Relaxed point defects in Sc3ReSi3 (P21/c)

Each is one defect in a periodic cell, named by the atoms that it adds and removes. Nearby atoms may have rearranged, and its site needn't be the most stable one. Unless it was free, the lattice is the bulk crystal's, which may come from another functional.

One Sc vacancy (Re16Sc47Si48), relaxed in r2SCAN:
111
Lattice="7.7326 -10.5489 0.0036 -7.7326 -10.5489 -0.0036 7.727 0 -11.8327" pbc="T T T"
Sc 4.815 -9.25 -11.626
Sc 12.556 -9.257 -11.622
Sc 8.698 -9.235 -11.646
Sc 0.983 -9.141 -11.639
Si 4.847 -13.813 -11.307
Si 12.56 -13.791 -11.296
Si 8.688 -13.729 -11.325
Si 8.695 -3.226 -11.335
Sc 4.749 -16.624 -10.542
Sc 4.876 -6.058 -10.544
Sc 8.712 -6.078 -10.537
Si 6.847 -18.278 -10.033
Si 10.614 -7.957 -10.018
Si 6.772 -7.883 -10.017
Si 2.837 -7.795 -10.027
Si -0.934 -10.152 -9.767
Si 6.757 -10.247 -9.751
Re 4.918 -11.763 -9.733
Re 8.57 -11.78 -9.698
Re 0.848 -11.737 -9.717
Re 12.741 -11.74 -9.73
Si 10.631 -10.448 -9.726
Si 2.88 -10.339 -9.749
Sc 6.792 -14.256 -9.438
Sc 10.605 -14.164 -9.434
Sc 2.874 -14.06 -9.449
Sc 6.789 -3.565 -9.448
Sc 4.811 -19.407 -8.324
Sc 4.818 -8.86 -8.325
Sc 8.705 -8.877 -8.307
Sc 0.98 -8.666 -8.289
Si 8.706 -16.066 -8.248
Re 2.901 -17.064 -8.031
Re 6.559 -17.056 -7.96
Si 4.751 -15.524 -8.002
Re 3.117 -6.515 -7.963
Re 6.748 -6.494 -8.017
Si 4.902 -4.958 -8.005
Si 8.695 -5.04 -8.001
Si 4.845 -2.586 -7.755
Si 8.679 -13.257 -7.748
Si 0.957 -13.162 -7.731
Si 4.828 -13.151 -7.747
Sc 6.781 -11.363 -7.207
Sc 10.592 -11.389 -7.204
Sc -0.955 -11.316 -7.211
Sc 2.89 -11.343 -7.218
Si 2.892 -19.108 -6.416
Si -1.008 -8.528 -6.409
Si 2.938 -8.54 -6.4
Si 6.76 -8.544 -6.423
Sc 2.899 -4.012 -6.156
Sc 2.871 -14.514 -6.107
Sc 6.741 -14.539 -6.121
Sc 6.789 -3.936 -6.074
Sc 0.951 -17.143 -5.735
Sc 4.787 -17.116 -5.71
Sc 0.954 -6.599 -5.729
Sc 4.884 -6.558 -5.71
Si 4.819 -12.586 -5.408
Si 8.699 -12.61 -5.418
Si 0.972 -12.544 -5.407
Si 4.821 -2.035 -5.414
Sc 8.674 -9.748 -4.655
Sc -2.883 -9.771 -4.619
Sc 4.847 -9.777 -4.619
Sc 0.946 -9.72 -4.633
Si 2.906 -18.522 -4.09
Si 2.918 -7.964 -4.088
Si -0.99 -7.886 -4.093
Si 6.747 -7.902 -4.092
Si 2.874 -16.155 -3.831
Si -0.958 -15.947 -3.818
Re 1.09 -14.59 -3.783
Re 4.679 -14.609 -3.812
Si 2.898 -5.598 -3.843
Si -0.973 -5.386 -3.82
Re 1.095 -4.054 -3.8
Re 4.704 -4.056 -3.816
Sc -0.966 -12.304 -3.523
Sc 6.764 -12.316 -3.525
Sc 2.891 -12.225 -3.516
Sc 2.894 -1.673 -3.525
Sc 0.951 -17.608 -2.411
Sc 0.954 -7.009 -2.403
Sc -2.889 -6.929 -2.383
Sc 4.842 -6.931 -2.377
Si -2.878 -10.88 -2.069
Si 4.825 -10.883 -2.068
Si 0.962 -10.68 -2.103
Si 8.697 -10.623 -2.09
Re -4.682 -9.346 -2.105
Re -1.079 -9.315 -2.112
Re 3.014 -9.338 -2.096
Re 6.616 -9.332 -2.116
Si -2.903 -13.251 -1.811
Si 4.817 -13.252 -1.804
Si 0.972 -13.146 -1.813
Si 0.978 -2.601 -1.822
Sc -0.924 -15.016 -1.271
Sc 2.856 -15.039 -1.263
Sc -0.933 -4.455 -1.283
Sc 2.871 -4.484 -1.283
Si -0.998 -17.853 -0.522
Si -4.801 -7.304 -0.527
Si -0.966 -7.296 -0.507
Si 2.899 -7.311 -0.515
Sc 2.904 -11.87 -0.161
Sc -4.828 -11.841 -0.176
Sc -0.97 -11.85 -0.193
Sc 6.783 -11.818 -0.205

One Re vacancy (Re15Sc48Si48), relaxed in r2SCAN:
111
Lattice="7.7326 -10.5489 0.0036 -7.7326 -10.5489 -0.0036 7.727 0 -11.8327" pbc="T T T"
Sc 0.962 -9.217 -11.667
Sc 4.844 -9.265 -11.614
Sc 12.55 -9.258 -11.616
Sc 8.696 -9.214 -11.647
Si 8.703 -13.924 -11.392
Si 4.809 -13.802 -11.316
Si 12.576 -13.806 -11.317
Si 8.698 -3.237 -11.32
Sc 4.83 -16.624 -10.556
Sc 4.832 -6.082 -10.551
Sc 8.698 -16.608 -10.543
Sc 8.692 -6.07 -10.535
Si 6.772 -18.418 -10.005
Si 2.888 -7.882 -10.008
Si 6.765 -7.917 -10
Si 10.628 -7.909 -10.002
Si 2.876 -10.295 -9.751
Re 4.794 -11.773 -9.707
Re 12.631 -11.768 -9.701
Re 0.931 -11.75 -9.727
Si 6.767 -10.37 -9.745
Si 10.642 -10.368 -9.743
Si -0.96 -10.26 -9.748
Sc 2.891 -14.136 -9.438
Sc 6.763 -14.039 -9.449
Sc 10.636 -14.039 -9.448
Sc 6.763 -3.592 -9.436
Sc 4.833 -19.326 -8.304
Sc 8.699 -8.935 -8.319
Sc 0.965 -8.845 -8.307
Sc 4.822 -8.795 -8.307
Re 2.748 -17.064 -8.02
Re 6.924 -17.002 -8.025
Si 4.828 -15.713 -8.015
Si 8.698 -15.421 -8.002
Re 2.739 -6.461 -8.027
Re 6.905 -6.515 -8.019
Si 4.835 -5.16 -8.014
Si 8.69 -4.952 -7.994
Si 4.801 -13.22 -7.738
Si 0.962 -13.136 -7.733
Si 8.702 -13.047 -7.722
Si 4.861 -2.672 -7.733
Sc -0.98 -11.335 -7.208
Sc 2.906 -11.339 -7.217
Sc 10.742 -11.347 -7.15
Sc 6.656 -11.355 -7.142
Si 2.886 -19.075 -6.414
Si -0.954 -8.496 -6.426
Si 2.882 -8.504 -6.426
Si 6.772 -8.524 -6.412
Sc 2.894 -14.544 -6.12
Sc 6.772 -14.488 -6.091
Sc 2.894 -3.972 -6.112
Sc 6.766 -3.96 -6.09
Sc 0.952 -17.127 -5.701
Sc 4.839 -17.129 -5.733
Sc 4.837 -6.583 -5.737
Sc 0.956 -6.534 -5.709
Si 0.974 -12.563 -5.406
Si 4.809 -12.598 -5.398
Si 8.708 -12.565 -5.381
Si 4.835 -2.044 -5.394
Sc -2.86 -9.757 -4.621
Sc 4.836 -9.759 -4.618
Sc 0.941 -9.74 -4.6
Sc 8.675 -9.749 -4.638
Si 2.914 -18.526 -4.094
Si 2.897 -7.96 -4.094
Si -0.966 -7.877 -4.097
Si 6.75 -7.898 -4.094
Si 2.89 -16.161 -3.833
Si -0.962 -15.956 -3.821
Re 1.095 -14.6 -3.82
Re 4.695 -14.611 -3.809
Si 2.899 -5.598 -3.835
Si -0.966 -5.383 -3.815
Re 4.71 -4.06 -3.808
Re 1.099 -4.046 -3.776
Sc -0.954 -12.31 -3.511
Sc 6.767 -12.291 -3.52
Sc 2.885 -12.23 -3.511
Sc 2.896 -1.656 -3.519
Sc 0.958 -17.606 -2.39
Sc -2.879 -6.952 -2.392
Sc 0.956 -7.006 -2.38
Sc 4.835 -6.952 -2.39
Si -2.875 -10.864 -2.067
Si 4.829 -10.864 -2.063
Si 8.696 -10.656 -2.095
Re -4.697 -9.337 -2.096
Re -1.057 -9.324 -2.122
Re 2.997 -9.341 -2.101
Re 6.636 -9.321 -2.109
Si 0.964 -10.725 -2.049
Si -2.911 -13.235 -1.816
Si 0.979 -13.188 -1.821
Si 4.824 -13.236 -1.814
Si 0.976 -2.602 -1.814
Sc -0.954 -15.019 -1.285
Sc 2.889 -15.049 -1.293
Sc -0.942 -4.453 -1.278
Sc 2.878 -4.484 -1.286
Si -0.979 -17.842 -0.505
Si -4.816 -7.307 -0.513
Si -0.967 -7.301 -0.49
Si 2.902 -7.308 -0.499
Sc -0.982 -11.881 -0.188
Sc 2.921 -11.868 -0.179
Sc -4.843 -11.837 -0.186
Sc 6.779 -11.841 -0.187

One Si vacancy (Re16Sc48Si47), relaxed in r2SCAN:
111
Lattice="7.7326 -10.5489 0.0036 -7.7326 -10.5489 -0.0036 7.727 0 -11.8327" pbc="T T T"
Sc 8.681 -9.205 -11.673
Sc 0.97 -9.254 -11.614
Sc 4.891 -9.27 -11.639
Sc 12.499 -9.282 -11.624
Si 8.698 -13.893 -11.339
Si 4.865 -13.819 -11.312
Si 12.506 -13.796 -11.302
Si 8.705 -3.209 -11.312
Sc 8.681 -16.71 -10.603
Sc 4.833 -6.041 -10.551
Sc 8.686 -6.047 -10.563
Sc 4.84 -16.619 -10.549
Si 6.72 -18.526 -10.026
Si 2.946 -7.919 -10.027
Si 6.767 -7.862 -10.009
Si 10.61 -7.86 -10.011
Si 10.531 -10.253 -9.753
Re 1.045 -11.753 -9.716
Re 4.943 -11.762 -9.745
Re 8.682 -11.814 -9.694
Re 12.371 -11.755 -9.741
Si -1.006 -10.477 -9.726
Si 2.964 -10.337 -9.742
Si 6.818 -10.267 -9.745
Sc 6.851 -14.172 -9.425
Sc 10.532 -14.163 -9.418
Sc 2.92 -14.105 -9.437
Sc 6.738 -3.466 -9.431
Sc 4.804 -19.456 -8.316
Sc 4.857 -8.864 -8.301
Sc 0.969 -8.78 -8.326
Sc 8.685 -8.745 -8.286
Re 6.589 -17.117 -8.051
Si 8.69 -15.893 -8.054
Re 3.018 -17.024 -8.019
Si 4.854 -15.499 -7.999
Re 3.077 -6.539 -8.041
Re 6.639 -6.455 -8.024
Si 8.695 -5.122 -8.011
Si 4.816 -4.923 -7.995
Si 0.986 -13.189 -7.745
Si 4.921 -13.127 -7.735
Si 4.725 -2.554 -7.734
Sc -0.971 -11.387 -7.175
Sc 2.923 -11.363 -7.2
Sc 6.912 -11.36 -7.223
Sc 10.45 -11.358 -7.231
Si 2.907 -19.062 -6.421
Si -0.992 -8.561 -6.436
Si 2.921 -8.536 -6.429
Si 6.746 -8.485 -6.408
Sc 2.925 -14.53 -6.119
Sc 6.857 -14.497 -6.115
Sc 2.778 -3.963 -6.133
Sc 6.756 -3.942 -6.102
Sc 0.967 -17.114 -5.711
Sc 4.846 -17.124 -5.723
Sc 0.946 -6.616 -5.735
Sc 4.824 -6.532 -5.698
Si 0.989 -12.587 -5.417
Si 4.859 -12.568 -5.404
Si 8.689 -12.505 -5.373
Si 4.782 -2.03 -5.401
Sc -2.871 -9.787 -4.625
Sc 0.952 -9.757 -4.633
Sc 4.834 -9.757 -4.621
Sc 8.667 -9.709 -4.632
Si 2.932 -18.52 -4.089
Si -0.969 -7.915 -4.113
Si 2.887 -7.947 -4.106
Si 6.735 -7.875 -4.082
Si 2.846 -5.565 -3.851
Si 2.933 -16.143 -3.835
Si -0.972 -15.917 -3.821
Re 1.108 -14.627 -3.815
Re 4.786 -14.605 -3.819
Si -0.966 -5.469 -3.842
Re 4.675 -4.059 -3.826
Re 1.001 -4.029 -3.799
Sc -0.962 -12.358 -3.548
Sc 2.897 -12.248 -3.54
Sc 6.763 -12.213 -3.501
Sc 2.888 -1.641 -3.506
Sc 0.969 -17.62 -2.382
Sc -2.871 -6.965 -2.393
Sc 0.948 -6.975 -2.399
Sc 4.814 -6.928 -2.394
Si -2.829 -10.877 -2.077
Si 0.955 -10.785 -2.1
Si 4.773 -10.85 -2.074
Si 8.697 -10.591 -2.081
Re -4.654 -9.357 -2.105
Re -0.995 -9.326 -2.114
Re 2.911 -9.329 -2.102
Re 6.6 -9.334 -2.119
Si -2.894 -13.252 -1.821
Si 0.979 -13.221 -1.831
Si 4.805 -13.226 -1.811
Si 0.965 -2.571 -1.807
Sc 2.903 -15.066 -1.294
Sc -0.954 -15.042 -1.272
Sc 2.859 -4.466 -1.297
Sc -0.948 -4.441 -1.303
Si -1.004 -17.897 -0.513
Si -4.792 -7.344 -0.52
Si -0.964 -7.262 -0.503
Si 2.889 -7.276 -0.511
Sc -0.912 -11.891 -0.158
Sc 2.824 -11.872 -0.164
Sc 6.735 -11.859 -0.193
Sc -4.786 -11.846 -0.194
